Relaxed surfaces of Nb3SbSe6 (P6322)

Miller indices refer to the conventional cell with roughly a = 6.0 Å, c = 14.8 Å. A slab's termination, or an adsorbate's site, needn't be the most stable one. Unless it was free, the lattice is the bulk crystal's, which may come from another functional.

A (0001) slab (12 Nb, 4 Sb and 24 Se atoms), relaxed in r2SCAN+rVV10:
40
Lattice="6.0424 0 0 0 10.4658 0 0 0 29.1505" pbc="T T F"
Sb 3.097 8.749 7.883
Se 0.823 8.73 9.248
Se 4.114 0.222 9.341
Se 1.022 1.781 9.327
Se 0.988 5.185 9.276
Se 4.104 6.763 9.278
Se 3.993 3.467 9.352
Nb 3.01 8.706 10.872
Nb 0.061 0.024 10.984
Nb 2.957 1.792 11.05
Nb 6.038 3.494 10.977
Nb 2.94 5.203 10.97
Nb 0.04 6.94 10.959
Se 3.99 6.99 12.558
Se 1.051 8.718 12.601
Se 4.053 10.369 12.597
Se 0.892 1.749 12.722
Se 4.053 3.593 12.675
Se 1.004 5.212 12.67
Sb 3.056 1.736 14.417
Sb 6.008 6.969 14.734
Se 2.129 6.982 16.429
Se 1.97 3.485 16.549
Se 5.01 8.826 16.475
Se 2.017 10.445 16.48
Se 5.074 1.757 16.593
Se 5.011 5.137 16.554
Nb 0.064 7.024 18.101
Nb 2.981 1.707 18.191
Nb 2.96 5.257 18.166
Nb 3.025 8.727 18.174
Nb 0.082 10.436 18.181
Nb 0.011 3.473 18.278
Se 4.95 5.455 19.81
Se 1.999 7.014 19.823
Se 5.071 8.7 19.798
Se 4.96 1.53 19.872
Se 2.198 3.497 19.903
Se 2.033 10.418 19.874
Sb 5.967 3.516 21.268

A (10-12) slab (18 Nb, 6 Sb and 36 Se atoms), relaxed in r2SCAN+rVV10 with the first 22 atoms held:
60
Lattice="6.0424 0 0 0 17.7776 0 0 0 27.4433" pbc="T T F"
Nb 3.021 0.692 11.62
Nb 0 9.544 11.593
Se 4.053 16.109 11.996
Se 5.011 7.16 12.078
Sb 3.021 13.494 12.312
Se 0.951 2.021 12.583
Se 1.982 10.88 12.624
Nb 3.021 8.536 13.017
Nb 0 17.424 13.017
Se 1.982 6.191 13.409
Se 0.951 15.05 13.45
Sb 3.021 3.578 13.722
Se 4.053 0.962 14.038
Se 5.011 9.911 13.955
Nb 0 7.527 14.44
Nb 3.021 16.379 14.413
Se 5.092 5.139 14.854
Se 4.06 13.998 14.895
Se 2.071 8.852 15.41
Se 1.039 17.77 15.368
Nb 3.021 6.464 15.823
Nb 0 15.389 15.85
Se 3.548 4.04 6.553
Se 1.082 1.442 7.736
Se 2.07 10.372 7.737
Nb 5.715 3.528 7.841
Se 5.373 13.618 7.825
Sb 5.944 16.09 8.334
Sb 4.039 5.579 8.627
Nb 3.082 2.816 8.888
Nb 0.326 11.584 8.922
Se 3.992 0.408 9.225
Se 5.043 9.389 9.152
Se 1.034 4.206 9.85
Se 2.158 13.164 9.835
Nb 0.011 1.737 10.189
Nb 2.97 10.654 10.189
Se 2.032 8.279 10.621
Se 0.98 17.104 10.633
Se 4.077 3.107 11.227
Se 5.085 11.942 11.181
Se 1.127 13.072 16.246
Se 2.089 4.05 16.58
Se 4.993 7.947 16.773
Se 4.059 16.776 16.767
Nb 6.017 5.648 17.106
Se 5.206 2.904 17.223
Nb 3.141 14.447 17.251
Sb 0.314 10.858 17.569
Se 3.994 11.909 17.672
Se 1.077 15.79 18.237
Se 2.155 6.589 18.411
Nb 3.753 4.478 18.639
Nb 5.777 13.699 18.636
Nb 0.797 4.165 19.116
Sb 5.313 1.91 19.581
Se 5.298 6.093 19.753
Se 3.958 14.781 19.756
Se 0.936 11.886 19.866
Se 2.71 2.921 20.326

A (10-12) slab (30 Nb, 10 Sb and 60 Se atoms), relaxed in r2SCAN+rVV10 with the first 22 atoms held:
100
Lattice="6.0424 0 0 0 17.7776 0 0 0 35.9033" pbc="T T F"
Nb 3.021 6.464 15.823
Nb 0 15.389 15.85
Se 1.032 13.029 16.226
Se 1.99 4.08 16.308
Sb 0 10.413 16.542
Se 3.972 16.718 16.813
Se 5.003 7.8 16.854
Nb 0 5.455 17.247
Nb 3.021 14.344 17.247
Se 5.003 3.111 17.639
Se 3.972 11.969 17.68
Sb 0 0.497 17.952
Se 1.99 6.83 18.185
Se 1.032 15.659 18.268
Nb 0 13.299 18.643
Nb 3.021 4.446 18.67
Se 2.071 2.059 19.083
Se 1.039 10.917 19.125
Se 5.092 5.771 19.64
Se 4.06 14.69 19.598
Nb 0 3.383 20.053
Nb 3.021 12.308 20.08
Se 3.584 3.95 6.508
Se 1.094 1.344 7.698
Nb 5.751 3.434 7.796
Se 2.091 10.441 7.772
Se 5.311 13.543 7.755
Sb 5.922 16.023 8.332
Sb 4.056 5.469 8.599
Nb 3.101 2.723 8.846
Nb 0.278 11.578 8.908
Se 4.001 0.303 9.173
Se 5.036 9.384 9.161
Se 1.052 4.113 9.809
Se 2.163 13.153 9.774
Nb 0.012 1.651 10.153
Nb 3.011 10.661 10.244
Se 2.044 8.289 10.589
Se 0.979 17.026 10.621
Se 4.071 3.01 11.192
Se 5.122 11.992 11.205
Nb 3.028 0.617 11.559
Nb 0.023 9.583 11.58
Se 5.062 7.214 11.97
Se 4.035 16.055 12.01
Sb 2.931 13.413 12.238
Se 0.988 1.969 12.538
Se 1.97 10.873 12.683
Nb 3.072 8.555 12.966
Nb 6.026 17.39 12.994
Se 1.988 6.23 13.372
Se 0.962 15.04 13.469
Sb 2.982 3.675 13.767
Se 4.034 0.954 13.98
Se 5.021 9.93 13.952
Nb 6.01 7.535 14.398
Nb 3.02 16.379 14.418
Se 5.103 5.145 14.836
Se 4.056 14.025 14.908
Se 1.029 17.767 15.345
Se 2.062 8.828 15.375
Se 5.048 1.005 20.503
Se 4.032 9.945 20.452
Sb 2.994 7.309 20.758
Se 2.009 4.682 21.102
Se 0.921 13.604 21.058
Nb 3.09 2.353 21.492
Nb 0.013 11.225 21.494
Se 0.912 8.837 21.882
Se 2.058 17.762 21.898
Sb 2.996 15.058 22.134
Se 5.088 3.715 22.455
Se 4.041 12.512 22.505
Nb 0.063 1.347 22.866
Nb 2.958 10.174 22.867
Se 5.116 16.726 23.111
Se 4.048 7.81 23.309
Se 2.107 2.579 23.899
Se 0.998 11.553 23.881
Nb 3.119 0.197 24.318
Nb 6.006 9.213 24.287
Se 1.073 6.877 24.638
Se 2.122 15.554 24.913
Se 5.068 1.676 25.23
Se 4.001 10.55 25.223
Nb 0.01 17.121 25.438
Se 5.229 14.415 25.477
Nb 3.083 8.216 25.664
Sb 0.251 4.602 25.853
Se 3.942 5.677 26.06
Se 1.026 9.54 26.689
Se 2.175 0.249 26.837
Nb 5.741 7.419 27.035
Nb 3.795 15.919 26.974
Nb 0.828 15.581 27.427
Sb 5.361 13.306 27.788
Se 5.339 17.492 28.128
Se 0.889 5.553 28.186
Se 3.913 8.493 28.164
Se 2.749 14.288 28.586

A (11-20) slab (24 Nb, 8 Sb and 48 Se atoms), relaxed in r2SCAN+rVV10 with the first 34 atoms held:
80
Lattice="10.4658 0 0 0 14.3705 0 0 0 26.8575" pbc="T T F"
Se 0.051 1.664 11.362
Se 3.484 1.664 11.443
Se 6.93 1.664 11.354
Se 3.535 12.706 11.354
Se 6.981 12.706 11.443
Se 10.415 12.706 11.362
Nb 5.233 0 12.393
Nb 8.721 0.023 12.393
Sb 8.721 3.593 12.393
Nb 1.744 7.208 12.393
Nb 5.233 7.185 12.393
Nb 8.721 7.163 12.393
Sb 1.744 10.778 12.393
Nb 1.744 14.348 12.393
Se 3.484 5.521 13.344
Se 6.981 8.849 13.344
Se 0.051 5.521 13.425
Se 6.93 5.521 13.432
Se 3.535 8.849 13.432
Se 10.415 8.849 13.425
Se 1.697 1.664 14.376
Se 5.284 1.664 14.383
Se 5.182 12.706 14.383
Se 8.768 12.706 14.376
Se 8.717 1.664 14.464
Se 1.749 12.706 14.464
Nb 0 0 15.415
Nb 3.489 0.023 15.415
Sb 3.489 3.593 15.415
Nb 0 7.185 15.415
Nb 3.489 7.163 15.415
Nb 6.977 7.208 15.415
Sb 6.977 10.778 15.415
Nb 6.977 14.348 15.415
Se 1.86 7.074 7.507
Se 8.605 7.296 7.507
Se 5.194 1.513 8.087
Se 1.741 1.552 8.117
Se 8.725 12.818 8.117
Se 5.272 12.857 8.087
Se 8.758 1.611 8.347
Se 1.708 12.759 8.347
Sb 3.484 3.157 9.19
Sb 6.981 11.213 9.19
Nb 7.041 0.023 9.327
Nb 3.425 14.348 9.327
Nb 0 0 9.398
Nb 0 7.185 9.452
Nb 3.207 7.138 9.558
Nb 7.258 7.233 9.558
Se 5.251 5.583 10.227
Se 5.215 8.788 10.227
Se 8.795 5.419 10.35
Se 1.671 8.951 10.35
Se 1.643 5.415 10.519
Se 8.823 8.955 10.519
Se 8.705 5.487 16.302
Se 1.761 8.883 16.302
Se 1.68 5.469 16.416
Se 8.786 8.901 16.416
Se 5.336 5.482 16.451
Se 5.13 8.889 16.451
Se 6.984 1.747 17.37
Se 10.457 1.878 17.384
Se 0.009 12.492 17.384
Se 3.481 12.624 17.37
Se 3.469 1.765 17.562
Se 6.997 12.605 17.562
Nb 8.838 0.01 17.906
Nb 1.628 14.361 17.906
Nb 5.233 0 17.989
Nb 1.814 7.12 18.343
Nb 5.233 7.185 18.309
Nb 8.652 7.251 18.343
Sb 8.174 4.522 18.737
Sb 2.292 9.849 18.737
Se 10.249 5.672 19.692
Se 3.56 5.927 19.685
Se 6.906 8.443 19.685
Se 0.217 8.698 19.692

A (10-11) slab (18 Nb, 6 Sb and 36 Se atoms), relaxed in r2SCAN+rVV10 with the first 24 atoms held:
60
Lattice="6.0424 0 0 3.0212 15.2936 0 0 0 29.2252" pbc="T T F"
Se 8.025 13.857 11.803
Nb 6.042 4.343 12.001
Se 5.011 10.131 12.307
Se 4.06 5.944 12.534
Nb 3.021 11.713 12.828
Se 1.039 2.188 13.123
Se 5.011 13.294 13.35
Nb 3.021 3.789 13.656
Se 1.982 9.568 13.854
Se 6.993 5.333 14.213
Nb 6.042 11.137 14.475
Se 4.053 1.624 14.67
Sb 3.021 7.143 14.877
Se 8.113 12.678 15.041
Nb 6.042 3.171 15.287
Se 5.092 8.957 15.533
Sb 6.042 14.491 15.697
Se 4.053 4.717 15.904
Nb 3.021 10.498 16.099
Se 0.951 1.009 16.361
Se 5.003 12.067 16.72
Nb 3.021 2.552 16.918
Se 1.99 8.341 17.224
Se 1.039 4.153 17.451
Se 6.866 6.921 7.108
Se 8.064 11.574 7.334
Se 3.945 4.04 8.06
Nb 6.558 13.2 8.232
Se 8.144 15.152 8.37
Nb 5.795 5.421 8.802
Se 4.963 11.32 8.952
Sb 6.219 8.351 9.142
Se 3.884 7.19 9.198
Nb 2.925 12.856 9.564
Se 1.06 3.416 9.707
Se 5.026 14.433 10.019
Nb 3.072 4.946 10.378
Sb 5.99 1.058 10.742
Se 8.07 10.705 10.7
Se 7.124 6.496 11.008
Nb 6.062 12.266 11.189
Se 3.968 2.801 11.453
Nb 6.071 9.925 17.794
Se 4.088 0.363 18.011
Se 8.053 11.521 18.253
Nb 6.057 2.016 18.554
Se 4.928 7.742 18.813
Se 4.036 3.561 19.106
Nb 2.91 9.412 19.403
Se 4.05 15.072 19.681
Se 4.947 11.051 19.955
Nb 3.083 1.403 20.128
Se 2.089 7.014 20.37
Nb 6.461 9.231 20.726
Se 1.116 3.062 20.794
Sb 5.697 6.642 21.139
Nb 5.693 1.106 21.353
Sb 7.097 14.181 21.42
Se 2.19 10.457 21.795
Se 3.528 1.105 22.741

A (11-22) slab (24 Nb, 8 Sb and 48 Se atoms), relaxed in r2SCAN+rVV10 with the first 28 atoms held:
80
Lattice="10.4658 0 0 0 15.5891 0 0 0 25.9377" pbc="T T F"
Se 3.535 10.945 11.366
Se 6.981 10.91 11.448
Se 10.415 10.942 11.373
Sb 3.489 0.97 11.576
Sb 1.744 8.764 11.576
Se 6.981 6.618 11.705
Se 3.535 6.584 11.787
Se 10.415 6.587 11.78
Se 0.051 14.01 12.663
Se 3.484 13.979 12.738
Se 6.93 14.013 12.656
Nb 0 4.281 12.969
Nb 3.489 4.261 12.96
Nb 6.977 4.302 12.978
Nb 1.744 12.055 12.96
Nb 5.233 12.076 12.969
Nb 8.721 12.097 12.978
Se 8.717 2.379 13.2
Se 1.697 2.345 13.282
Se 5.284 2.348 13.275
Se 1.749 9.739 14.233
Se 5.182 9.771 14.158
Se 8.768 9.774 14.151
Sb 6.977 7.593 14.361
Sb 8.721 15.388 14.361
Se 1.749 5.447 14.49
Se 5.182 5.416 14.565
Se 8.768 5.413 14.572
Se 8.722 4.66 7.485
Se 5.216 4.546 7.567
Se 1.754 4.555 7.58
Nb 0.062 6.443 7.841
Nb 3.495 6.425 7.873
Nb 6.9 6.438 7.855
Se 5.236 12.462 8.394
Se 8.742 12.465 8.429
Se 1.743 12.255 8.599
Sb 6.994 10.571 8.75
Se 1.755 8.053 8.822
Se 5.217 7.948 9.027
Se 8.726 7.869 9.015
Sb 8.711 2.116 9.133
Se 5.166 15.214 9.791
Se 1.803 15.262 9.852
Se 8.762 15.158 9.984
Nb 1.744 5.54 10.059
Nb 5.234 5.499 10.063
Nb 8.723 5.469 10.082
Nb 0.083 13.254 10.226
Nb 3.438 13.284 10.206
Nb 6.967 13.3 10.177
Se 3.475 3.573 10.416
Se 0.072 3.514 10.486
Se 6.921 3.505 10.501
Se 1.688 12.852 15.437
Se 5.305 12.844 15.451
Se 8.708 12.784 15.522
Nb 5.316 3.103 15.712
Nb 8.671 3.073 15.732
Nb 1.734 3.058 15.761
Nb 6.977 10.818 15.879
Nb 0.001 10.858 15.874
Nb 3.49 10.889 15.855
Se 3.529 1.199 15.953
Se 7.036 1.095 16.086
Se 10.399 1.144 16.147
Sb 3.478 14.242 16.805
Se 10.449 8.41 16.911
Se 3.493 8.488 16.922
Se 6.988 8.304 17.116
Sb 1.761 5.786 17.188
Se 6.976 4.102 17.338
Se 0.003 3.896 17.544
Se 3.509 3.892 17.508
Nb 1.668 9.919 18.083
Nb 5.295 9.914 18.096
Nb 8.727 9.932 18.064
Se 6.986 11.802 18.357
Se 10.449 11.811 18.37
Se 3.489 11.698 18.453

A (11-21) slab (24 Nb, 8 Sb and 48 Se atoms), relaxed in r2SCAN+rVV10 with the first 33 atoms held:
80
Lattice="10.4658 0 0 5.2329 14.6846 0 0 0 25.8718" pbc="T T F"
Nb 5.233 6.41 11.086
Nb 8.721 6.388 11.081
Nb 12.21 6.432 11.09
Se 10.415 12.025 11.212
Se 14.001 12.027 11.205
Se 6.981 12.008 11.291
Se 3.484 4.586 11.674
Se 6.93 4.568 11.76
Se 10.517 4.569 11.753
Sb 12.21 9.926 11.825
Se 1.697 0.599 11.89
Se 5.284 0.598 11.897
Se 8.717 0.581 11.976
Se 3.535 7.825 12.445
Se 6.981 7.843 12.358
Se 10.415 7.826 12.438
Nb 5.233 13.441 12.564
Nb 12.21 13.419 12.559
Nb 8.721 13.464 12.569
Sb 3.489 2.273 13.303
Nb 3.489 5.766 14.038
Nb 6.977 5.811 14.047
Nb 10.466 5.788 14.042
Se 5.182 11.404 14.169
Se 8.768 11.405 14.161
Se 12.214 11.387 14.248
Se 8.717 3.964 14.63
Se 1.697 3.946 14.717
Se 5.284 3.948 14.71
Sb 6.977 9.304 14.781
Se 12.163 14.662 14.846
Se 8.717 14.644 14.933
Se 5.284 14.661 14.853
Sb 3.525 2.339 7.045
Se 1.759 4.283 7.501
Se 5.202 4.318 7.467
Se 8.718 4.155 7.727
Se 5.26 12.744 8.046
Se 8.761 13.004 7.999
Se 12.184 12.666 8.274
Se 10.433 1.036 8.674
Se 6.993 1.107 8.72
Se 5.234 7.565 8.769
Se 8.723 7.551 8.788
Se 12.19 7.563 8.762
Sb 7.093 11.098 8.784
Nb 10.483 5.633 9.018
Nb 3.461 5.658 8.959
Nb 6.964 5.651 9.014
Se 3.5 1.369 9.388
Nb 10.518 14.035 9.642
Nb 13.896 13.998 9.598
Nb 6.98 14.053 9.597
Sb 8.726 2.663 9.946
Se 12.215 7.263 15.224
Se 5.167 7.215 15.4
Se 8.775 7.227 15.413
Nb 6.944 12.807 15.595
Nb 10.489 12.828 15.599
Nb 13.955 12.841 15.558
Sb 8.725 1.961 16.423
Nb 5.242 5.163 16.959
Nb 8.661 5.181 17.004
Nb 12.272 5.152 17.009
Se 10.425 10.662 17.15
Se 13.957 10.761 17.197
Se 7 10.64 17.301
Se 3.527 3.381 17.663
Se 7.007 3.351 17.84
Sb 12.227 8.16 17.778
Se 6.981 14.278 17.834
Se 10.425 3.405 17.861
Se 13.95 14.136 17.923
Se 10.448 14.297 17.853
Nb 8.736 12.403 17.988
Nb 12.08 12.359 18.028
Nb 5.332 12.364 18.052
Se 6.933 6.482 18.357
Se 3.493 6.398 18.549
Se 10.499 6.366 18.552

A (10-10) slab (18 Nb, 6 Sb and 36 Se atoms), relaxed in r2SCAN+rVV10:
60
Lattice="6.0424 0 0 0 14.3705 0 0 0 30.5809" pbc="T T F"
Se 5.264 1.696 7.256
Se 5.157 12.319 7.596
Nb 3.717 14.262 7.72
Se 2.119 1.565 8.95
Sb 0.183 4.465 8.856
Se 3.855 8.671 8.927
Se 3.815 5.453 9.068
Se 2.106 12.673 9.074
Nb 0.034 14.33 9.134
Nb 5.798 7.07 9.633
Sb 3.228 10.517 10.673
Nb 3.185 0.011 10.827
Se 5.154 1.67 10.861
Se 0.885 8.927 10.949
Nb 2.919 7.166 10.953
Se 5.181 12.721 10.973
Se 1.075 5.374 11.195
Se 2.078 1.728 12.486
Nb 0.078 0.058 12.636
Se 2.113 12.782 12.614
Se 4 5.55 12.703
Nb 6.009 7.182 12.692
Se 4.018 8.832 12.725
Nb 3.091 0.093 14.337
Se 5.187 1.747 14.383
Sb 3.024 3.492 14.402
Se 0.983 8.873 14.381
Se 5.081 12.773 14.351
Se 0.91 5.568 14.526
Nb 2.959 7.21 14.462
Nb 0.062 0.025 16.118
Se 2.111 12.753 16.054
Se 2.038 1.688 16.2
Se 3.983 5.587 16.23
Nb 5.973 7.278 16.244
Se 3.877 8.932 16.198
Sb 6.04 10.677 16.179
Se 5.046 1.646 17.856
Nb 2.943 7.243 17.944
Se 5.064 12.735 17.878
Nb 3.054 14.368 17.888
Se 0.908 5.596 17.967
Se 0.943 8.914 18.095
Se 1.946 12.559 19.386
Se 2.136 1.742 19.632
Se 3.883 5.536 19.608
Nb 0.103 14.352 19.628
Se 3.909 8.856 19.719
Nb 5.879 7.196 19.754
Sb 5.835 3.331 19.908
Nb 3.266 14.255 20.948
Nb 2.987 7.145 21.447
Se 0.916 5.488 21.506
Se 5.249 12.639 21.513
Se 0.902 8.75 21.631
Se 5.209 1.486 21.654
Sb 2.838 11.65 21.725
Nb 5.346 7.077 22.861
Se 3.907 5.134 22.985
Se 3.8 8.881 23.325

A (20-21) slab (24 Nb, 8 Sb and 48 Se atoms), relaxed in r2SCAN+rVV10 with the first 34 atoms held:
80
Lattice="6.0424 0 0 3.0212 29.2134 0 0 0 26.5266" pbc="T T F"
Nb 6.042 13.491 11.066
Se 1.032 4.504 11.151
Se 1.982 15.142 11.414
Nb 3.021 6.132 11.499
Se 5.003 26.335 11.584
Se 1.032 7.76 11.847
Nb 3.021 27.986 11.932
Se 4.06 18.937 12.105
Se 2.071 0.387 12.23
Nb 6.042 20.604 12.361
Se 5.011 11.554 12.538
Sb 6.042 2.285 12.572
Se 3.972 22.22 12.651
Nb 3.021 13.201 12.786
Se 3.972 4.181 12.921
Se 5.011 14.847 13.034
Sb 6.042 24.117 13.001
Nb 6.042 5.797 13.211
Se 8.113 26.015 13.342
Se 4.06 7.465 13.467
Nb 6.042 27.629 13.64
Se 7.074 18.642 13.725
Se 5.003 0.067 13.988
Nb 3.021 20.27 14.073
Se 1.982 11.259 14.158
Se 7.074 21.898 14.421
Nb 6.042 12.911 14.506
Se 1.039 3.861 14.679
Se 2.071 14.525 14.804
Nb 3.021 5.529 14.935
Sb 6.042 16.423 15.146
Se 5.011 25.692 15.112
Se 0.951 7.145 15.225
Nb 3.021 27.339 15.36
Se 2.053 12.105 7.406
Se 2.127 15.804 7.814
Nb 6.569 13.845 8.006
Se 3.849 19.585 8.403
Se 4.983 12.129 9.042
Se 3.972 22.839 9.062
Se 3.763 4.845 9.214
Sb 6.283 8.732 9.43
Nb 2.93 13.753 9.389
Nb 5.717 21.185 9.35
Se 5.031 15.396 9.518
Sb 3.133 17.478 9.81
Se 8.151 26.569 9.797
Nb 5.542 6.198 10.088
Se 3.843 8.35 10.153
Se 5.217 0.835 10.397
Se 6.983 19.182 10.357
Nb 3.003 20.886 10.593
Nb 6.534 28.146 10.606
Se 1.997 11.835 10.864
Se 7.137 22.602 10.866
Se 3.961 18.271 15.486
Se 5.027 28.95 15.655
Nb 6.035 19.923 15.804
Nb 3.386 12.716 15.921
Se 5.305 10.907 16.147
Se 4.054 21.588 16.13
Se 4.063 3.566 16.362
Sb 2.845 10.1 16.434
Nb 6.084 5.226 16.641
Se 7.969 25.256 16.573
Se 5.245 14.274 16.713
Se 4.098 6.899 16.943
Nb 2.497 19.784 17.083
Nb 6.114 26.992 17.102
Se 6.861 17.86 17.33
Se 8.071 28.704 17.354
Sb 2.661 1.288 17.859
Nb 2.597 5.12 17.94
Se 6.96 21.382 17.938
Se 0.918 3.163 18.362
Nb 3.228 26.722 18.37
Se 0.898 6.604 18.785
Sb 2.885 24.059 18.807
Se 5.272 25.119 18.779
Se 5.087 28.319 19.228
